Relaxed structures: Cu5Zn8 with Fe on 2 of 10 Cu sites

The cell and atoms relaxed within their starting symmetry. The learned potential PET-MAD chose the sites of any additives.

The crystal (Cu8Fe2Zn16), relaxed in r2SCAN:
{"group": "Fmm2", "cell": {"a": 12.311, "b": 12.55, "c": 8.733}, "sites": [["Cu", "4a", 0, 0, 0.3532], ["Cu", "4a", 0, 0, 0.6456], ["Cu", "8c", 0, 0.1706, 0.1718], ["Cu", "16e", 0.1764, 0.179, 0.9997], ["Fe", "8d", 0.1725, 0, 0.8241], ["Zn", "8c", 0, 0.1075, 0.8905], ["Zn", "8c", 0, 0.1876, 0.4662], ["Zn", "8d", 0.1125, 0, 0.107], ["Zn", "8d", 0.1847, 0, 0.535], ["Zn", "16e", 0.1406, 0.1759, 0.688], ["Zn", "16e", 0.1735, 0.1377, 0.3153]]}
